Relaxed structures: Fe6GaGe

Biaxial strain was applied to Fe6GaGe in the (001) plane. Positive strain is tensile. Indices refer to the conventional cell of the ordered crystal (P4/mmm). The atoms and the rest of the lattice relaxed, so that the only stress is the imposed one.

Fe6GaGe (P4/mmm), spin-polarized, relaxed in WC (Quantum ESPRESSO):
{"group": "P4/mmm", "cell": {"a": 3.597, "c": 7.201}, "sites": [["Fe", "1a", 0, 0, 0], ["Fe", "1b", 0, 0, 0.5], ["Fe", "4i", 0, 0.5, 0.2506], ["Ga", "1c", 0.5, 0.5, 0], ["Ge", "1d", 0.5, 0.5, 0.5]]}

Fe6GaGe (P4/mmm), spin-polarized, relaxed in TM (VASP):
{"group": "P4/mmm", "cell": {"a": 3.606, "c": 7.214}, "sites": [["Fe", "1a", 0, 0, 0], ["Fe", "1b", 0, 0, 0.5], ["Fe", "4i", 0, 0.5, 0.2507], ["Ga", "1c", 0.5, 0.5, 0], ["Ge", "1d", 0.5, 0.5, 0.5]]}

Fe6GaGe (P4/mmm), spin-polarized, relaxed in rSCAN (GPAW):
{"group": "P4/mmm", "cell": {"a": 3.654, "c": 7.295}, "sites": [["Fe", "1a", 0, 0, 0], ["Fe", "1b", 0, 0, 0.5], ["Fe", "4i", 0, 0.5, 0.2505], ["Ga", "1c", 0.5, 0.5, 0], ["Ge", "1d", 0.5, 0.5, 0.5]]}

Fe6GaGe (P4/mmm), -1.5% biaxial strain in the (001) plane, spin-polarized, relaxed in PBEsol (VASP):
{"group": "P4/mmm", "cell": {"a": 3.539, "c": 7.331}, "sites": [["Fe", "1a", 0, 0, 0], ["Fe", "1b", 0, 0, 0.5], ["Fe", "4i", 0, 0.5, 0.2506], ["Ga", "1c", 0.5, 0.5, 0], ["Ge", "1d", 0.5, 0.5, 0.5]]}

Fe6GaGe (P4/mmm), -1.5% biaxial strain in the (001) plane, spin-polarized, relaxed in rSCAN (GPAW):
{"group": "P4/mmm", "cell": {"a": 3.599, "c": 7.434}, "sites": [["Fe", "1a", 0, 0, 0], ["Fe", "1b", 0, 0, 0.5], ["Fe", "4i", 0, 0.5, 0.2507], ["Ga", "1c", 0.5, 0.5, 0], ["Ge", "1d", 0.5, 0.5, 0.5]]}

Fe6GaGe (P4/mmm), +1.5% biaxial strain in the (001) plane, spin-polarized, relaxed in PBEsol (VASP):
{"group": "P4/mmm", "cell": {"a": 3.647, "c": 7.038}, "sites": [["Fe", "1a", 0, 0, 0], ["Fe", "1b", 0, 0, 0.5], ["Fe", "4i", 0, 0.5, 0.2507], ["Ga", "1c", 0.5, 0.5, 0], ["Ge", "1d", 0.5, 0.5, 0.5]]}

Fe6GaGe (P4/mmm), +1.5% biaxial strain in the (001) plane, spin-polarized, relaxed in rSCAN (GPAW):
{"group": "P4/mmm", "cell": {"a": 3.709, "c": 7.141}, "sites": [["Fe", "1a", 0, 0, 0], ["Fe", "1b", 0, 0, 0.5], ["Fe", "4i", 0, 0.5, 0.2501], ["Ga", "1c", 0.5, 0.5, 0], ["Ge", "1d", 0.5, 0.5, 0.5]]}

Fe6GaGe (P4/mmm), +3% biaxial strain in the (001) plane, spin-polarized, relaxed in PBEsol (VASP):
{"group": "P4/mmm", "cell": {"a": 3.701, "c": 6.859}, "sites": [["Fe", "1a", 0, 0, 0], ["Fe", "1b", 0, 0, 0.5], ["Fe", "4i", 0, 0.5, 0.2508], ["Ga", "1c", 0.5, 0.5, 0], ["Ge", "1d", 0.5, 0.5, 0.5]]}

Fe6GaGe (P4/mmm), +3% biaxial strain in the (001) plane, spin-polarized, relaxed in WC (Quantum ESPRESSO):
{"group": "P4/mmm", "cell": {"a": 3.705, "c": 6.874}, "sites": [["Fe", "1a", 0, 0, 0], ["Fe", "1b", 0, 0, 0.5], ["Fe", "4i", 0, 0.5, 0.2507], ["Ga", "1c", 0.5, 0.5, 0], ["Ge", "1d", 0.5, 0.5, 0.5]]}

Fe6GaGe (P4/mmm), +3% biaxial strain in the (001) plane, spin-polarized, relaxed in TM (VASP):
{"group": "P4/mmm", "cell": {"a": 3.714, "c": 6.89}, "sites": [["Fe", "1a", 0, 0, 0], ["Fe", "1b", 0, 0, 0.5], ["Fe", "4i", 0, 0.5, 0.2506], ["Ga", "1c", 0.5, 0.5, 0], ["Ge", "1d", 0.5, 0.5, 0.5]]}

Fe6GaGe (P4/mmm), +3% biaxial strain in the (001) plane, spin-polarized, relaxed in rSCAN (GPAW):
{"group": "P4/mmm", "cell": {"a": 3.763, "c": 6.971}, "sites": [["Fe", "1a", 0, 0, 0], ["Fe", "1b", 0, 0, 0.5], ["Fe", "4i", 0, 0.5, 0.25], ["Ga", "1c", 0.5, 0.5, 0], ["Ge", "1d", 0.5, 0.5, 0.5]]}

Fe6GaGe (P4/mmm), +3% biaxial strain in the (001) plane, other dimensions held, spin-polarized, relaxed in PBEsol (VASP):
{"group": "P4/mmm", "cell": {"a": 3.701, "c": 7.194}, "sites": [["Fe", "1a", 0, 0, 0], ["Fe", "1b", 0, 0, 0.5], ["Fe", "4i", 0, 0.5, 0.2509], ["Ga", "1c", 0.5, 0.5, 0], ["Ge", "1d", 0.5, 0.5, 0.5]]}

Fe6GaGe (P4/mmm), +3% biaxial strain in the (001) plane, other dimensions held, spin-polarized, relaxed in rSCAN (GPAW):
{"group": "P4/mmm", "cell": {"a": 3.763, "c": 7.295}, "sites": [["Fe", "1a", 0, 0, 0], ["Fe", "1b", 0, 0, 0.5], ["Fe", "4i", 0, 0.5, 0.2497], ["Ga", "1c", 0.5, 0.5, 0], ["Ge", "1d", 0.5, 0.5, 0.5]]}
